Relaxed structures from a DFT study of the gas-phase reaction Hf(CH3O)3Cp + Si(OH)2(OSiH3)2 → Hf(OSi(OH)(OSiH3)2)(CH3O)2Cp + CH3OH; second reactant: a molecular model of a geminal silanol, surface modeled: silica

They can include metastable forms and fragments. Learned potentials proposed many of the starting structures.

A free molecule (7 C, 18 H, 1 Hf, 6 O and 3 Si atoms, singlet), relaxed in ωB97X-D3(BJ):
35
pbc="F F F"
Hf -0.601 -0.658 0.456
C 0.075 -2.911 -1.827
H 0.145 -3.959 -1.487
H -0.822 -2.817 -2.469
H 0.962 -2.692 -2.447
O 0.01 -2.044 -0.74
C -0.737 -1.789 3.537
H -1.782 -1.548 3.81
H -0.07 -1.279 4.254
H -0.596 -2.878 3.651
O -0.453 -1.39 2.233
C -2.066 0.941 -0.819
H -1.589 1.641 -1.504
C -2.528 -0.36 -1.132
H -2.464 -0.846 -2.106
C -3.053 -0.937 0.056
H -3.474 -1.939 0.151
C -2.931 0.021 1.097
H -3.232 -0.122 2.135
C -2.313 1.177 0.561
H -2.04 2.083 1.101
O 0.831 0.723 0.361
Si 1.31 2.107 -0.284
O 0.227 3.282 0.079
H 0.479 4.184 -0.139
O 1.41 1.966 -1.912
Si 1.486 0.651 -2.888
H 1.914 1.1 -4.236
H 2.448 -0.351 -2.364
H 0.145 0.016 -2.996
O 2.781 2.524 0.279
Si 3.875 1.704 1.191
H 4.233 0.416 0.543
H 3.333 1.435 2.547
H 5.088 2.551 1.306

The products' complex (8 C, 22 H, 1 Hf, 7 O and 3 Si atoms, singlet), relaxed in ωB97X-D3(BJ):
41
pbc="F F F"
Hf -0.745 -0.055 0.434
C -0.474 2.427 2.757
H -0.749 3.174 2.003
H 0.618 2.295 2.729
H -0.795 2.764 3.755
O -1.149 1.211 2.416
C 0.093 -2.446 2.284
H -0.604 -3.218 1.906
H 1.06 -2.579 1.765
H 0.254 -2.64 3.36
O -0.416 -1.155 2.091
C 0.666 -2.384 -1.226
H 0.152 -3.168 -0.641
H 1.734 -2.652 -1.292
H 0.251 -2.399 -2.251
O 0.517 -1.121 -0.643
C -3.244 -0.236 0.664
H -3.64 -0.28 1.679
C -2.994 0.944 -0.081
H -3.166 1.965 0.262
C -2.436 0.567 -1.329
H -2.1 1.245 -2.114
C -2.341 -0.846 -1.353
H -1.935 -1.442 -2.169
C -2.839 -1.344 -0.121
H -2.883 -2.392 0.177
O 0.27 1.628 0.071
H -0.857 0.474 2.984
Si 1.464 2.007 -0.924
O 1.737 3.615 -0.788
H 2.382 3.993 -1.392
O 2.823 1.178 -0.551
Si 3.223 -0.024 0.484
H 2.216 -0.156 1.57
H 4.527 0.33 1.106
H 3.384 -1.317 -0.222
O 1.108 1.672 -2.483
Si 1.205 0.379 -3.48
H -0.104 -0.32 -3.547
H 1.53 0.879 -4.841
H 2.257 -0.574 -3.052

The reactants' complex (8 C, 22 H, 1 Hf, 7 O and 3 Si atoms, singlet), relaxed in ωB97X-D3(BJ):
41
pbc="F F F"
Hf -0.52 -0.444 0.631
C 0.883 0.069 3.365
H 1.88 0.414 3.691
H 0.817 -1.019 3.538
H 0.125 0.567 3.997
O 0.686 0.376 2.005
C -0.315 -2.686 -1.663
H -0.451 -3.402 -0.839
H -1.257 -2.596 -2.23
H 0.471 -3.063 -2.34
O 0.073 -1.435 -1.137
C -1.243 -3.219 2.159
H -1.151 -4.152 1.573
H -0.806 -3.404 3.157
H -2.321 -3.007 2.294
O -0.593 -2.165 1.523
C -2.108 1.369 -0.096
H -1.709 2.225 -0.642
C -2.216 1.261 1.313
H -1.902 2.018 2.032
C -2.76 -0.013 1.614
H -2.949 -0.411 2.612
C -3 -0.689 0.387
H -3.4 -1.698 0.28
C -2.597 0.165 -0.667
H -2.629 -0.068 -1.732
O 0.926 2.781 0.859
H 0.928 2.03 1.495
Si 1.305 2.312 -0.636
O 0.502 3.295 -1.662
H 0.718 3.186 -2.594
O 0.757 0.739 -0.791
Si 0.863 -0.141 -2.286
H -0.345 -0.215 -3.16
H 1.517 1.06 -2.978
H 1.948 -1.122 -2.566
O 2.9 2.309 -0.905
Si 3.986 2.207 -2.13
H 5.244 2.843 -1.665
H 4.253 0.791 -2.477
H 3.489 2.934 -3.328
